Relaxed structures from a DFT study of Sc on Ga's site at the antiphase boundary on (110) in GaP (F-43m); after sliding sideways from the ideal structure

They can include metastable forms, forms that only their symmetry keeps from distorting, and reference structures, such as a clean host or a free molecule. Many lattices were held, and may come from another functional. Learned potentials proposed many of the starting structures, and made any amorphous part.

A periodic cell with the fault and a point defect at one site (107 Ga, 108 P and 1 Sc atoms), relaxed in r2SCAN:
216
Lattice="0 10.9329 0 -11.5961 0 0 0 0 34.8195" pbc="T T T"
Ga -5.803 2.928 0.946
P -7.729 4.297 0.927
P -3.876 4.297 0.927
P -0.005 4.303 0.938
Ga -5.803 8.423 0.943
P -7.74 9.78 0.934
P -3.866 9.779 0.935
P -0.005 9.776 0.913
Ga -9.668 2.939 0.953
Ga -1.938 2.938 0.954
Ga -9.667 8.409 0.951
Ga -1.938 8.409 0.952
Ga -0.002 0.202 2.834
Ga -7.711 5.68 2.832
Ga -3.891 5.68 2.832
Ga -7.734 0.205 2.863
Ga -3.868 0.205 2.864
P -9.665 1.577 2.905
P -5.801 1.57 2.9
P -1.937 1.577 2.907
Ga -0.003 5.677 2.856
P -9.65 7.021 2.881
P -1.952 7.021 2.882
P -5.801 7.066 2.885
P 0.001 9.66 4.67
Ga -9.629 3.014 4.809
Ga -5.799 2.95 4.836
Ga -1.969 3.014 4.81
P -0.001 4.327 4.782
P -7.701 4.35 4.765
P -3.897 4.351 4.765
Ga -9.632 8.376 4.83
Ga -5.798 8.426 4.842
Ga -1.963 8.376 4.83
P -7.733 9.784 4.789
P -3.864 9.783 4.79
Sc 0 0.27 6.631
Ga -7.695 0.075 6.815
Ga -3.899 0.075 6.816
P -5.797 1.502 6.763
P -9.485 1.644 6.77
P -2.11 1.645 6.772
Ga -7.719 5.547 6.806
Ga -3.873 5.546 6.807
Ga -11.594 5.552 6.804
P -9.652 6.953 6.77
P -5.796 6.976 6.767
P -1.941 6.953 6.771
Ga -11.593 9.426 8.605
P -9.634 2.633 8.725
P -5.795 2.581 8.694
P -1.955 2.634 8.725
Ga -11.593 4.02 8.659
Ga -7.703 4.034 8.681
Ga -3.887 4.035 8.682
P -9.65 8.023 8.704
P -1.939 8.022 8.705
P -5.795 8.057 8.696
Ga -7.737 9.46 8.661
Ga -3.852 9.459 8.661
Ga -9.667 1.127 10.613
Ga -5.793 1.129 10.613
Ga -1.92 1.127 10.613
Ga -9.646 6.589 10.621
Ga -5.795 6.623 10.632
Ga -1.942 6.588 10.621
P -11.591 10.689 10.64
P -11.591 5.247 10.673
P -7.706 5.249 10.694
P -3.883 5.25 10.695
P -7.729 10.708 10.665
P -3.858 10.708 10.665
P -9.659 2.516 12.547
P -1.927 2.515 12.547
P -9.66 7.989 12.546
P -1.926 7.989 12.545
P -5.793 2.506 12.554
Ga -11.591 3.882 12.588
Ga -7.721 3.875 12.598
Ga -3.866 3.875 12.598
P -5.793 8.003 12.562
Ga -11.591 9.362 12.581
Ga -7.731 9.358 12.592
Ga -3.855 9.357 12.591
Ga -5.793 1.147 14.499
Ga -9.662 1.154 14.495
Ga -1.925 1.154 14.495
P -11.592 5.254 14.507
P -7.726 5.254 14.511
P -3.861 5.254 14.512
Ga -9.66 6.621 14.489
Ga -5.794 6.62 14.494
Ga -1.928 6.621 14.489
P -11.591 10.72 14.512
P -7.73 10.722 14.515
P -3.857 10.722 14.514
P -9.66 2.523 16.433
P -5.794 2.521 16.434
P -1.928 2.522 16.433
Ga -11.592 3.89 16.433
Ga -7.727 3.889 16.435
Ga -3.861 3.889 16.435
P -9.66 7.985 16.432
P -5.794 7.987 16.435
P -1.928 7.985 16.432
Ga -11.592 9.353 16.434
Ga -7.728 9.352 16.435
Ga -3.86 9.352 16.434
Ga -9.661 1.156 18.373
Ga -5.795 1.155 18.373
Ga -1.929 1.156 18.373
P -11.593 5.257 18.357
P -7.728 5.257 18.358
P -3.863 5.257 18.358
Ga -9.661 6.622 18.373
Ga -5.795 6.622 18.375
Ga -1.93 6.622 18.373
P -11.593 10.723 18.357
P -7.728 10.723 18.356
P -3.862 10.723 18.356
P -9.662 2.523 20.316
P -5.796 2.523 20.317
P -1.931 2.523 20.316
Ga -11.594 3.889 20.277
Ga -7.729 3.889 20.278
Ga -3.864 3.889 20.278
P -9.662 7.989 20.317
P -5.796 7.99 20.318
P -1.931 7.99 20.317
Ga -11.594 9.356 20.277
Ga -7.729 9.356 20.277
Ga -3.863 9.356 20.277
P -7.73 5.248 22.198
P -3.865 5.248 22.198
P 0 5.247 22.197
P -7.731 10.714 22.198
P -3.865 10.714 22.198
P 0 10.714 22.197
Ga -9.663 1.14 22.251
Ga -5.798 1.14 22.251
Ga -1.932 1.14 22.251
Ga -9.663 6.606 22.251
Ga -5.798 6.607 22.252
Ga -1.932 6.606 22.251
P -9.664 2.593 24.168
P -5.799 2.592 24.169
P -1.934 2.593 24.169
Ga -7.731 4.01 24.208
Ga -3.866 4.01 24.208
Ga -0.001 4.01 24.208
P -9.664 8.059 24.168
P -5.799 8.059 24.169
P -1.934 8.059 24.169
Ga -7.732 9.477 24.208
Ga -3.866 9.477 24.208
Ga -0.001 9.477 24.207
Ga -7.734 0.088 26.053
Ga -3.868 0.088 26.053
Ga -0.003 0.089 26.05
P -9.666 1.506 26.092
P -5.801 1.506 26.093
P -1.935 1.507 26.093
Ga -7.733 5.555 26.052
Ga -3.868 5.555 26.052
Ga -0.003 5.555 26.053
P -9.666 6.972 26.092
P -5.801 6.973 26.093
P -1.935 6.973 26.093
Ga -9.667 2.958 28.01
Ga -5.802 2.958 28.01
Ga -1.937 2.958 28.01
Ga -9.668 8.424 28.009
Ga -5.802 8.425 28.01
Ga -1.937 8.425 28.009
P -7.735 4.317 28.063
P -3.87 4.317 28.063
P -0.004 4.317 28.064
P -7.735 9.784 28.064
P -3.869 9.784 28.064
P -0.004 9.784 28.06
P -9.669 1.575 29.945
P -5.804 1.574 29.945
P -1.938 1.575 29.946
P -9.669 7.04 29.944
P -5.804 7.042 29.945
P -1.938 7.04 29.944
Ga -7.737 0.208 29.985
Ga -3.87 0.208 29.985
Ga -0.006 0.209 29.979
Ga -7.736 5.675 29.983
Ga -3.871 5.675 29.983
Ga -0.006 5.675 29.985
Ga -9.669 2.944 31.887
Ga -5.804 2.942 31.887
Ga -1.939 2.944 31.888
P -7.736 4.308 31.905
P -3.872 4.308 31.905
P -0.006 4.309 31.908
Ga -9.669 8.406 31.887
Ga -5.804 8.409 31.887
Ga -1.939 8.406 31.888
P -7.738 9.772 31.906
P -3.87 9.772 31.907
P -0.006 9.771 31.897
Ga -7.739 0.209 33.827
Ga -3.867 0.209 33.828
Ga -0.005 0.209 33.814
P -9.67 1.577 33.828
P -5.803 1.569 33.824
P -1.937 1.577 33.828
Ga -7.735 5.674 33.828
Ga -3.872 5.674 33.829
Ga -0.005 5.674 33.833
P -9.669 7.041 33.83
P -5.804 7.044 33.83
P -1.939 7.041 33.831

A periodic cell with the fault and a point defect at one site (107 Ga, 108 P and 1 Sc atoms), relaxed in r2SCAN:
216
Lattice="0 10.9329 0 -11.5961 0 0 0 0 34.8195" pbc="T T T"
Ga -9.664 2.944 0.902
P -7.731 4.313 0.929
P -3.866 4.311 0.936
P -0.002 4.314 0.929
Ga -9.664 8.412 0.942
Ga -5.781 8.415 0.926
Ga -1.951 8.415 0.927
P -7.719 9.76 0.91
P -3.866 9.795 0.921
P -0.013 9.76 0.91
Ga -5.799 2.945 0.953
Ga -1.933 2.945 0.953
Ga -7.722 0.184 2.83
Ga -0.011 0.184 2.83
P -9.664 1.517 2.784
Ga -7.711 5.717 2.829
Ga -0.021 5.717 2.83
Ga -3.866 0.212 2.86
P -5.802 1.574 2.899
P -1.931 1.575 2.898
Ga -3.866 5.684 2.856
P -9.664 7.055 2.892
P -5.783 7.074 2.88
P -1.949 7.074 2.88
Ga -5.781 2.967 4.834
Ga -1.951 2.967 4.834
P -3.866 4.325 4.781
P -7.639 4.404 4.766
P -0.093 4.404 4.766
Ga -9.664 8.426 4.839
Ga -5.802 8.429 4.842
Ga -1.93 8.429 4.842
P -11.593 9.792 4.785
P -7.736 9.791 4.785
P -3.866 9.788 4.789
Sc -9.664 2.92 4.89
Ga -7.699 0.047 6.83
Ga -0.034 0.048 6.83
Ga -3.866 0.092 6.802
P -5.8 1.51 6.761
P -1.933 1.51 6.761
Ga -7.72 5.563 6.813
Ga -3.866 5.551 6.802
Ga -0.012 5.563 6.813
P -9.664 6.973 6.763
P -5.793 6.98 6.778
P -1.939 6.98 6.778
P -9.664 1.407 6.946
P -5.799 2.589 8.691
P -1.933 2.589 8.691
Ga -11.592 4.002 8.66
Ga -7.737 4.002 8.66
Ga -3.866 4.006 8.65
P -5.777 8.047 8.711
P -1.955 8.046 8.711
P -9.664 8.057 8.69
Ga -7.709 9.447 8.673
Ga -0.023 9.447 8.673
Ga -3.866 9.486 8.659
P -9.664 2.578 8.787
Ga -5.801 1.139 10.614
Ga -1.931 1.139 10.614
Ga -9.664 6.605 10.612
Ga -5.79 6.594 10.624
Ga -1.942 6.594 10.624
Ga -9.664 1.135 10.677
P -7.73 5.246 10.669
P -3.866 5.229 10.672
P -0.002 5.246 10.669
P -7.73 10.709 10.672
P -3.866 10.718 10.671
P -0.002 10.709 10.672
P -9.664 7.988 12.548
P -9.664 2.526 12.591
P -5.802 2.52 12.551
P -1.93 2.52 12.551
Ga -7.73 3.89 12.594
Ga -3.866 3.879 12.594
Ga -0.001 3.89 12.594
P -5.796 7.986 12.552
P -1.936 7.986 12.552
Ga -7.729 9.351 12.591
Ga -3.866 9.356 12.59
Ga -0.003 9.351 12.591
Ga -9.664 1.153 14.518
Ga -5.8 1.154 14.494
Ga -1.931 1.154 14.494
P -7.73 5.26 14.513
P -3.866 5.254 14.511
P -0.002 5.26 14.513
Ga -9.664 6.623 14.493
Ga -5.796 6.622 14.497
Ga -1.935 6.622 14.497
P -7.731 10.72 14.513
P -3.866 10.724 14.51
P -0.001 10.72 14.513
P -9.664 2.524 16.448
P -5.799 2.522 16.433
P -1.932 2.522 16.433
Ga -7.731 3.89 16.435
Ga -3.866 3.888 16.434
Ga -0.001 3.89 16.435
P -9.664 7.989 16.434
P -5.797 7.989 16.435
P -1.935 7.989 16.435
Ga -7.73 9.354 16.436
Ga -3.866 9.357 16.434
Ga -0.001 9.354 16.436
Ga -9.664 1.156 18.382
Ga -5.799 1.157 18.373
Ga -1.933 1.157 18.373
P -7.731 5.259 18.357
P -3.866 5.257 18.356
P -0.001 5.259 18.357
Ga -9.664 6.623 18.373
Ga -5.798 6.623 18.374
Ga -1.934 6.623 18.374
P -7.731 10.724 18.357
P -3.866 10.726 18.356
P -0.001 10.724 18.357
P -9.664 2.525 20.32
P -5.799 2.524 20.316
P -1.933 2.524 20.316
Ga -7.731 3.89 20.277
Ga -3.866 3.889 20.276
Ga -0.001 3.89 20.277
P -9.664 7.991 20.315
P -5.798 7.991 20.316
P -1.934 7.991 20.316
Ga -7.731 9.356 20.276
Ga -3.866 9.357 20.276
Ga -0.001 9.356 20.276
Ga -5.799 1.14 22.25
Ga -1.933 1.14 22.25
P -7.731 5.249 22.195
P -3.866 5.248 22.195
P -0.001 5.249 22.195
Ga -9.664 6.607 22.249
Ga -5.798 6.607 22.25
Ga -1.934 6.607 22.25
P -7.731 10.714 22.195
P -3.866 10.715 22.195
P -0.001 10.714 22.195
Ga -9.664 1.14 22.251
P -9.664 2.594 24.164
P -5.799 2.593 24.165
P -1.933 2.593 24.165
Ga -7.732 4.011 24.204
Ga -3.866 4.01 24.205
Ga -0.001 4.011 24.205
P -9.664 8.06 24.165
P -5.799 8.06 24.165
P -1.934 8.06 24.165
Ga -7.731 9.477 24.205
Ga -3.866 9.478 24.205
Ga -0.001 9.477 24.205
Ga -7.731 0.089 26.048
Ga -3.866 0.09 26.049
Ga -0.001 0.09 26.048
Ga -7.731 5.556 26.048
Ga -3.866 5.555 26.049
Ga -0.001 5.556 26.048
P -9.664 1.507 26.085
P -5.799 1.507 26.089
P -1.933 1.507 26.089
P -9.664 6.973 26.088
P -5.798 6.973 26.088
P -1.934 6.973 26.088
Ga -9.664 2.96 27.998
Ga -5.799 2.96 28.006
Ga -1.933 2.96 28.006
Ga -9.664 8.426 28.004
Ga -5.798 8.426 28.003
Ga -1.934 8.426 28.003
P -7.732 4.319 28.058
P -3.866 4.318 28.059
P -0.001 4.319 28.058
P -7.731 9.783 28.057
P -3.866 9.786 28.059
P -0.001 9.783 28.057
P -9.664 1.574 29.926
P -5.8 1.575 29.939
P -1.933 1.575 29.939
P -9.664 7.044 29.939
P -5.798 7.044 29.938
P -1.935 7.044 29.938
Ga -7.731 0.208 29.977
Ga -3.866 0.211 29.979
Ga -0.001 0.209 29.977
Ga -7.731 5.68 29.978
Ga -3.866 5.677 29.979
Ga -0.001 5.68 29.978
Ga -9.664 2.945 31.86
Ga -5.801 2.945 31.881
Ga -1.931 2.945 31.881
P -7.732 4.311 31.896
P -3.866 4.304 31.897
P 0 4.311 31.896
Ga -9.664 8.41 31.884
Ga -5.797 8.411 31.881
Ga -1.936 8.411 31.881
P -7.731 9.774 31.899
P -3.866 9.779 31.902
P -0.002 9.775 31.899
Ga -7.73 0.214 33.819
Ga -3.866 0.224 33.82
Ga -0.003 0.214 33.819
P -9.665 1.579 33.791
P -5.801 1.585 33.825
P -1.932 1.585 33.825
Ga -7.73 5.676 33.822
Ga -3.866 5.667 33.821
Ga -0.003 5.676 33.822
P -9.664 7.041 33.823
P -5.793 7.038 33.816
P -1.939 7.038 33.817

A periodic cell with the fault and a point defect at one site (107 Ga, 108 P and 1 Sc atoms), relaxed in r2SCAN:
216
Lattice="0 10.9329 0 -11.5961 0 0 0 0 34.8195" pbc="T T T"
P -0.001 9.688 0.83
Ga -9.642 2.976 0.935
Ga -1.956 2.975 0.936
P -7.712 4.33 0.922
P -3.886 4.329 0.922
P -0.001 4.313 0.935
Ga -9.647 8.374 0.931
Ga -1.953 8.374 0.93
P -7.735 9.775 0.938
P -3.864 9.774 0.938
Ga -5.799 2.939 0.952
Ga -5.8 8.414 0.952
Sc -11.594 0.218 2.878
Ga -7.711 0.211 2.865
Ga -3.887 0.21 2.866
P -5.799 1.578 2.906
P -9.55 1.676 2.91
P -2.045 1.673 2.909
Ga -7.726 5.679 2.861
Ga -3.873 5.678 2.861
Ga -0.001 5.675 2.864
P -9.661 7.036 2.901
P -1.938 7.036 2.901
P -5.799 7.052 2.901
Ga -5.799 2.959 4.849
P -3.89 4.349 4.806
P -0.001 4.324 4.793
P -7.708 4.351 4.806
Ga -5.8 8.429 4.845
P -7.736 9.782 4.79
P -3.863 9.781 4.79
Ga -9.634 3.002 4.866
Ga -1.963 3 4.865
Ga -9.64 8.378 4.871
Ga -1.958 8.379 4.87
P -0.001 9.675 4.901
Ga -7.734 0.087 6.803
Ga -3.864 0.086 6.803
Ga -0.001 0.095 6.841
P -9.662 1.512 6.763
P -5.799 1.502 6.766
P -1.936 1.512 6.764
Ga 0 5.549 6.81
Ga -7.706 5.554 6.83
Ga -3.891 5.553 6.829
P -9.647 6.946 6.79
P -1.95 6.946 6.79
P -5.798 6.99 6.78
P -9.662 2.59 8.694
P -5.799 2.576 8.698
P -1.935 2.59 8.694
Ga -7.723 3.999 8.662
Ga -3.875 3.999 8.661
Ga 0 4.006 8.655
P -9.663 8.061 8.697
P -5.798 8.072 8.703
P -1.934 8.061 8.696
Ga -7.733 9.483 8.656
Ga -3.864 9.483 8.656
Ga 0 9.482 8.679
Ga -9.664 1.142 10.616
Ga -5.798 1.133 10.617
Ga -1.934 1.141 10.616
Ga -9.664 6.608 10.614
Ga -5.798 6.609 10.613
Ga -1.933 6.608 10.614
P -7.731 5.249 10.666
P -3.867 5.248 10.666
P 0 5.248 10.664
P -7.734 10.714 10.669
P -3.863 10.713 10.669
P -0.001 10.716 10.685
P -9.663 2.527 12.548
P -5.798 2.525 12.546
P -1.933 2.527 12.548
P -5.798 7.991 12.549
Ga -7.73 3.892 12.588
Ga -3.866 3.892 12.587
Ga 0 3.892 12.586
P -9.664 7.989 12.55
P -1.932 7.989 12.55
Ga -7.732 9.355 12.588
Ga -3.864 9.355 12.589
Ga 0 9.355 12.599
Ga -9.663 1.158 14.49
Ga -5.797 1.158 14.49
Ga -1.933 1.158 14.49
P -7.73 5.259 14.509
P -3.865 5.259 14.509
P 0.001 5.259 14.508
Ga -9.663 6.623 14.493
Ga -5.797 6.624 14.492
Ga -1.933 6.623 14.493
P -7.73 10.726 14.507
P -3.865 10.726 14.507
P 0.001 10.727 14.514
P -9.662 2.524 16.431
P -5.797 2.523 16.43
P -1.932 2.524 16.431
Ga -7.729 3.89 16.431
Ga -3.865 3.89 16.431
Ga 0.001 3.89 16.43
P -9.662 7.991 16.431
P -5.797 7.991 16.431
P -1.932 7.99 16.431
Ga -7.73 9.358 16.43
Ga -3.864 9.358 16.43
Ga 0.001 9.357 16.434
Ga -9.662 1.157 18.37
Ga -5.797 1.156 18.37
Ga -1.932 1.157 18.37
P -7.729 5.259 18.353
P -3.865 5.258 18.353
P 0.001 5.258 18.352
Ga -9.662 6.623 18.37
Ga -5.797 6.624 18.37
Ga -1.932 6.623 18.37
P -7.73 10.725 18.353
P -3.864 10.725 18.353
P 0.001 10.726 18.354
P -9.662 2.524 20.313
P -5.797 2.523 20.313
P -1.932 2.524 20.313
Ga -7.729 3.889 20.273
Ga -3.865 3.889 20.273
Ga 0.001 3.89 20.273
P -9.662 7.99 20.313
P -5.797 7.99 20.313
P -1.932 7.99 20.313
Ga -7.73 9.355 20.273
Ga -3.864 9.355 20.273
Ga 0.001 9.355 20.273
Ga -9.662 1.139 22.246
Ga -5.797 1.138 22.247
Ga -1.932 1.139 22.246
P -7.73 5.247 22.193
P -3.865 5.247 22.193
P 0.001 5.247 22.193
Ga -9.662 6.605 22.246
Ga -5.797 6.605 22.247
Ga -1.932 6.605 22.246
P -7.73 10.713 22.193
P -3.864 10.713 22.193
P 0.001 10.714 22.191
P -9.662 2.592 24.163
P -5.797 2.59 24.163
P -1.932 2.592 24.163
Ga -7.729 4.008 24.202
Ga -3.865 4.008 24.202
Ga 0.001 4.009 24.203
P -9.663 8.058 24.162
P -5.797 8.058 24.163
P -1.932 8.058 24.162
Ga -7.73 9.475 24.203
Ga -3.864 9.475 24.203
Ga 0.001 9.475 24.2
Ga -7.731 0.087 26.047
Ga -3.864 0.086 26.047
Ga 0.001 0.088 26.04
Ga -7.729 5.553 26.046
Ga -3.866 5.553 26.046
Ga 0.001 5.553 26.047
P -9.663 1.505 26.086
P -5.797 1.503 26.087
P -1.932 1.505 26.086
P -9.662 6.97 26.085
P -5.797 6.971 26.086
P -1.933 6.97 26.085
Ga -9.663 2.959 28.003
Ga -5.798 2.956 28.003
Ga -1.933 2.959 28.003
Ga -9.663 8.421 28.002
Ga -5.798 8.423 28.004
Ga -1.932 8.421 28.002
P 0 9.78 28.047
P -7.729 4.316 28.056
P -3.866 4.316 28.056
P 0 4.318 28.059
P -7.731 9.781 28.058
P -3.864 9.78 28.058
P -9.664 1.575 29.936
P -5.798 1.568 29.935
P -1.933 1.575 29.936
P -9.663 7.039 29.938
P -5.798 7.042 29.94
P -1.934 7.039 29.938
Ga -7.734 0.207 29.977
Ga -3.863 0.207 29.977
Ga 0 0.21 29.96
Ga -7.73 5.674 29.977
Ga -3.867 5.673 29.977
Ga 0 5.674 29.981
Ga -9.664 2.939 31.884
Ga -5.799 2.93 31.879
Ga -1.934 2.939 31.884
P -7.726 4.298 31.894
P -3.872 4.298 31.894
P -0.001 4.304 31.902
Ga -9.663 8.409 31.881
Ga -5.798 8.418 31.879
Ga -1.934 8.409 31.88
P -7.733 9.778 31.902
P -3.863 9.778 31.902
P 0 9.774 31.874
Ga -7.734 0.209 33.831
Ga -3.865 0.208 33.831
Ga -0.001 0.203 33.795
P -9.665 1.579 33.83
P -5.799 1.573 33.829
P -1.934 1.578 33.829
Ga -7.713 5.675 33.808
Ga -3.884 5.674 33.808
Ga -0.001 5.673 33.825
P -9.65 7.022 33.808
P -1.947 7.022 33.808
P -5.798 7.058 33.818

A periodic cell with the fault and a point defect at one site (107 Ga, 108 P and 1 Sc atoms), relaxed in r2SCAN:
216
Lattice="0 10.9329 0 -11.5961 0 0 0 0 34.8195" pbc="T T T"
P -3.866 4.309 0.941
P -7.637 4.394 0.939
P -0.095 4.393 0.939
P -7.732 9.776 0.942
P -3.866 9.783 0.942
P -0.001 9.776 0.942
Sc -9.664 2.905 0.975
Ga -5.782 2.945 0.959
Ga -1.951 2.945 0.959
Ga -9.664 8.41 0.959
Ga -5.797 8.413 0.958
Ga -1.936 8.413 0.958
Ga -7.711 0.172 2.9
Ga -3.866 0.212 2.871
Ga -0.022 0.172 2.9
P -5.801 1.575 2.909
P -1.931 1.576 2.909
Ga -7.71 5.708 2.886
Ga -3.866 5.675 2.868
Ga -0.022 5.707 2.886
P -9.664 7.048 2.91
P -5.782 7.064 2.921
P -1.951 7.064 2.921
P -9.664 1.481 3.064
Ga -5.8 2.959 4.847
Ga -1.933 2.959 4.847
P -7.73 4.323 4.795
P -3.867 4.318 4.792
P -0.003 4.323 4.795
P -7.715 9.758 4.819
P -3.866 9.797 4.804
P -0.018 9.758 4.819
Ga -9.665 2.963 4.903
Ga -9.665 8.421 4.853
Ga -5.779 8.419 4.87
Ga -1.953 8.419 4.87
Ga -7.731 0.091 6.813
Ga -3.867 0.096 6.814
Ga -0.003 0.091 6.813
P -9.665 1.512 6.801
P -5.8 1.51 6.77
P -1.933 1.51 6.77
Ga -3.867 5.541 6.814
Ga -7.731 5.551 6.811
Ga -0.002 5.551 6.811
P -9.665 6.968 6.771
P -5.793 6.962 6.779
P -1.94 6.962 6.779
P -9.665 2.592 8.722
P -5.802 2.591 8.697
P -1.931 2.591 8.697
Ga -7.734 4.01 8.66
Ga -3.867 4.002 8.659
Ga 0 4.01 8.66
P -9.665 8.058 8.693
P -5.798 8.059 8.697
P -1.936 8.059 8.697
Ga -7.732 9.476 8.656
Ga -3.867 9.478 8.655
Ga -0.002 9.476 8.656
Ga -9.665 1.137 10.627
Ga -5.801 1.138 10.613
Ga -1.933 1.138 10.613
Ga -9.665 6.608 10.612
Ga -5.798 6.608 10.614
Ga -1.935 6.608 10.614
P -3.867 5.248 10.665
P -7.731 5.251 10.668
P -0.002 5.251 10.668
P -7.732 10.711 10.669
P -3.867 10.714 10.666
P -0.001 10.711 10.669
P -5.799 2.525 12.545
P -1.933 2.525 12.545
P -9.664 7.991 12.547
P -5.798 7.991 12.548
P -1.935 7.991 12.548
P -9.664 2.526 12.554
Ga -7.731 3.891 12.587
Ga -3.866 3.89 12.585
Ga -0.001 3.891 12.587
Ga -7.731 9.355 12.588
Ga -3.866 9.358 12.587
Ga -0.002 9.355 12.588
Ga -9.664 1.158 14.494
Ga -5.799 1.159 14.489
Ga -1.933 1.159 14.489
P -7.731 5.26 14.507
P -3.866 5.259 14.506
P -0.001 5.26 14.507
Ga -9.664 6.625 14.49
Ga -5.798 6.624 14.491
Ga -1.934 6.624 14.49
P -7.731 10.727 14.507
P -3.866 10.728 14.506
P -0.001 10.727 14.507
P -9.664 2.526 16.431
P -5.799 2.525 16.429
P -1.933 2.525 16.429
Ga -7.731 3.892 16.429
Ga -3.866 3.892 16.429
Ga -0.001 3.892 16.429
P -9.664 7.992 16.429
P -5.798 7.992 16.429
P -1.933 7.992 16.429
Ga -7.731 9.358 16.429
Ga -3.866 9.359 16.429
Ga -0.001 9.359 16.429
Ga -9.664 1.158 18.368
Ga -5.798 1.158 18.368
Ga -1.932 1.158 18.368
P -7.73 5.261 18.351
P -3.865 5.26 18.351
P 0 5.261 18.351
Ga -9.664 6.625 18.368
Ga -5.798 6.625 18.368
Ga -1.933 6.625 18.368
P -7.731 10.726 18.351
P -3.865 10.727 18.351
P 0 10.726 18.351
P -9.663 2.526 20.309
P -5.798 2.525 20.311
P -1.932 2.525 20.311
Ga -7.73 3.891 20.27
Ga -3.865 3.89 20.271
Ga 0 3.891 20.27
P -9.663 7.992 20.311
P -5.797 7.992 20.311
P -1.933 7.992 20.311
Ga -7.73 9.357 20.271
Ga -3.865 9.358 20.271
Ga 0 9.357 20.271
Ga -9.663 1.14 22.241
Ga -5.798 1.141 22.245
Ga -1.932 1.141 22.245
P -7.73 5.249 22.19
P -3.865 5.247 22.191
P 0 5.249 22.19
Ga -9.663 6.606 22.244
Ga -5.797 6.607 22.244
Ga -1.933 6.607 22.244
P -7.73 10.715 22.19
P -3.865 10.715 22.191
P 0 10.715 22.19
P -9.663 2.593 24.153
P -5.798 2.592 24.162
P -1.932 2.592 24.162
Ga -7.73 4.01 24.2
Ga -3.865 4.009 24.201
Ga 0 4.01 24.2
P -9.663 8.059 24.16
P -5.797 8.059 24.16
P -1.933 8.059 24.16
Ga -7.73 9.475 24.2
Ga -3.865 9.477 24.2
Ga 0 9.475 24.2
Ga -7.73 0.086 26.043
Ga -3.865 0.087 26.045
Ga 0 0.086 26.043
Ga -7.73 5.556 26.044
Ga -3.865 5.554 26.045
Ga 0 5.556 26.044
P -9.663 1.505 26.073
P -5.798 1.504 26.085
P -1.932 1.504 26.084
P -9.663 6.973 26.084
P -5.797 6.972 26.083
P -1.933 6.972 26.083
Ga -9.663 2.96 27.98
Ga -5.8 2.957 28.001
Ga -1.93 2.957 28
Ga -9.663 8.423 28.003
Ga -5.796 8.423 28
Ga -1.934 8.424 28
P -7.731 4.318 28.053
P -3.865 4.311 28.053
P 0.001 4.318 28.053
P -7.729 9.782 28.055
P -3.865 9.786 28.058
P -0.001 9.782 28.055
P -9.663 1.573 29.903
P -5.8 1.58 29.94
P -1.931 1.58 29.94
P -9.663 7.038 29.938
P -5.792 7.033 29.93
P -1.939 7.033 29.93
Ga -7.729 0.209 29.974
Ga -3.865 0.219 29.974
Ga -0.002 0.209 29.974
Ga -7.729 5.673 29.977
Ga -3.865 5.664 29.974
Ga -0.001 5.673 29.977
Ga -9.664 2.939 31.837
Ga -5.799 2.943 31.888
Ga -1.932 2.943 31.888
P -7.731 4.31 31.902
P -3.866 4.307 31.906
P 0 4.31 31.902
Ga -9.664 8.406 31.882
Ga -5.78 8.408 31.865
Ga -1.951 8.408 31.865
P -7.717 9.752 31.882
P -3.866 9.79 31.895
P -0.015 9.752 31.882
P -9.664 1.494 33.702
Ga -7.714 0.175 33.804
Ga -3.866 0.213 33.831
Ga -0.019 0.175 33.804
P -5.802 1.576 33.832
P -1.93 1.576 33.832
Ga -7.711 5.708 33.811
Ga -3.866 5.676 33.831
Ga -0.021 5.708 33.811
P -9.664 7.05 33.829
P -5.782 7.066 33.817
P -1.95 7.066 33.817
